Relaxed structures: Sr4Fe3IrSi4

One point defect at a time was put into Sr4Fe3IrSi4: Si vacancy (next to 4 Fe); Fe vacancy (site 3 of 3). The perfect cell has 24 atoms. Its lattice was held, and the atoms relaxed.

Sr4Fe3IrSi4 (P-4m2), relaxed in PBEsol:
{"group": "P-4m2", "cell": {"a": 4.04, "c": 16.838}, "sites": [["Fe", "1a", 0, 0, 0], ["Fe", "1b", 0.5, 0.5, 0], ["Fe", "1c", 0.5, 0.5, 0.5], ["Ir", "1d", 0, 0, 0.5], ["Si", "2g", 0, 0.5, 0.4318], ["Si", "2g", 0, 0.5, 0.941], ["Sr", "2g", 0, 0.5, 0.145], ["Sr", "2g", 0, 0.5, 0.6527]]}

A neutral Si vacancy (next to 4 Fe) in Sr4Fe3IrSi4 (P-4m2), 24-atom cell, spin-polarized, relaxed in PBEsol:
23
Lattice="4.0404 4.0404 0 -4.0404 4.0404 0 0 -4.0404 16.8378" pbc="T T T"
Si -2.02 4.04 1.126
Si 2.02 4.04 1.126
Sr 0 6.061 2.492
Sr 0 2.02 2.591
Sr -2.02 4.04 5.806
Sr 2.02 4.04 5.806
Si 0 2.02 7.198
Si 0 6.061 7.203
Ir 0 0.001 8.355
Fe -2.02 2.02 8.359
Fe 2.02 2.02 8.359
Ir 0 4.039 8.355
Si -2.02 0 9.498
Si 2.02 0 9.498
Sr 0 -2.02 10.929
Sr 0 2.02 10.945
Sr -2.02 0 14.427
Sr 2.02 0 14.427
Si 0 2.02 16.087
Fe 0 -3.773 16.825
Fe -1.749 -2.02 16.823
Fe 1.749 -2.02 16.823
Fe 0 -0.267 16.825

A neutral Si vacancy (next to 4 Fe) in Sr4Fe3IrSi4 (P-4m2), 24-atom cell, spin-polarized, relaxed in r2SCAN (doubtful):
23
Lattice="4.0683 4.0683 0 -4.0683 4.0683 0 0 -4.0683 17.4964" pbc="T T T"
Fe 0 0.172 0.005
Fe -1.844 2.034 -0.002
Fe 1.844 2.034 -0.002
Fe 0 3.896 0.005
Si -2.034 4.068 1.241
Si 2.034 4.068 1.241
Sr 0 6.102 2.604
Sr 0 2.034 2.721
Sr -2.034 4.068 6.054
Sr 2.034 4.068 6.054
Si 0 2.034 7.497
Si 0 6.102 7.513
Ir 0 0.003 8.695
Fe -2.033 2.034 8.699
Fe 2.033 2.034 8.699
Ir 0 4.066 8.695
Si -2.034 0 9.878
Si 2.034 0 9.878
Sr 0 -2.034 11.36
Sr 0 2.034 11.363
Sr -2.034 0 14.911
Sr 2.034 0 14.911
Si 0 2.034 16.48

A neutral Fe vacancy (site 3 of 3) in Sr4Fe3IrSi4 (P-4m2), 24-atom cell, relaxed in PBEsol:
{"group": "I-42m", "cell": {"a": 5.714, "c": 33.676}, "sites": [["Fe", "2b", 0, 0, 0.5], ["Fe", "4d", 0, 0.5, 0.25], ["Fe", "4e", 0, 0, 0.25], ["Ir", "4c", 0, 0.5, 0], ["Si", "8i", 0.2393, 0.2393, 0.465], ["Si", "8i", 0.25, 0.25, 0.2205], ["Sr", "8i", 0.2458, 0.2458, 0.0769], ["Sr", "8i", 0.25, 0.25, 0.8227]]}

A neutral Fe vacancy (site 3 of 3) in Sr4Fe3IrSi4 (P-4m2), 24-atom cell, relaxed in r2SCAN:
{"group": "I-42m", "cell": {"a": 5.753, "c": 34.993}, "sites": [["Fe", "2b", 0, 0, 0.5], ["Fe", "4d", 0, 0.5, 0.25], ["Fe", "4e", 0, 0, 0.25], ["Ir", "4c", 0, 0.5, 0], ["Si", "8i", 0.2391, 0.2391, 0.467], ["Si", "8i", 0.25, 0.25, 0.7224], ["Sr", "8i", 0.2456, 0.2456, 0.0753], ["Sr", "8i", 0.2498, 0.2498, 0.8213]]}
